Relaxed surfaces of GeS (P1)

Miller indices refer to the conventional cell with roughly a = 5.7 Å, b = 5.7 Å, c = 5.6 Å, alpha = 76.0°, beta = 89.9°, gamma = 76.3°. A slab's termination, or an adsorbate's site, needn't be the most stable one. Unless it was free, the lattice is the bulk crystal's, which may come from another functional.

A (010) slab (12 Ge and 12 S atoms), relaxed in r2SCAN+rVV10 with the first 8 atoms held:
24
Lattice="5.6357 0 0 -0.0118 5.727 0 0 0 27.3177" pbc="T T F"
Ge 5.154 4.199 12.328
Ge 2.365 1.762 12.395
S 5.576 1.816 12.633
S 2.736 4.129 12.652
S 2.761 1.255 14.705
S 5.556 4.677 14.679
Ge 5.185 1.301 14.956
Ge 2.349 4.581 14.99
Ge 0.999 3.083 7.021
Ge 3.812 5.583 7.04
S 4.211 3.197 7.284
S 1.387 5.458 7.289
S 4.201 0.314 9.373
S 1.39 2.604 9.352
Ge 1.002 0.204 9.635
Ge 3.807 2.682 9.607
Ge 0.896 2.848 17.662
Ge 3.75 0.395 17.759
S 1.321 0.458 17.957
S 4.113 2.778 17.979
S 1.31 3.339 20.016
S 4.134 5.622 20.073
Ge 3.729 3.228 20.307
Ge 0.935 5.712 20.29

A (010) slab (16 Ge and 16 S atoms), relaxed in r2SCAN+rVV10 with the first 8 atoms held:
32
Lattice="5.6357 0 0 -0.0118 5.727 0 0 0 32.6952" pbc="T T F"
S 2.761 1.255 14.705
S 5.556 4.677 14.679
Ge 5.185 1.301 14.956
Ge 2.349 4.581 14.99
Ge 0.899 2.854 17.705
Ge 3.746 0.417 17.773
S 1.32 0.471 18.011
S 4.116 2.784 18.029
Ge 1.002 3.082 7.017
Ge 3.815 5.582 7.037
S 4.213 3.196 7.28
S 1.389 5.458 7.286
S 1.392 2.604 9.347
S 4.203 0.313 9.369
Ge 1.004 0.204 9.633
Ge 3.809 2.681 9.604
Ge 5.151 4.197 12.316
Ge 2.363 1.764 12.388
S 5.577 1.812 12.622
S 2.736 4.134 12.64
S 1.3 3.328 20.067
S 4.13 5.642 20.092
Ge 0.915 5.682 20.342
Ge 3.727 3.236 20.378
Ge 2.275 1.501 23.044
Ge 5.117 4.776 23.142
S 2.688 4.839 23.341
S 5.494 1.433 23.361
S 2.69 1.993 25.399
S 5.513 4.276 25.456
Ge 5.109 1.883 25.69
Ge 2.314 4.366 25.674
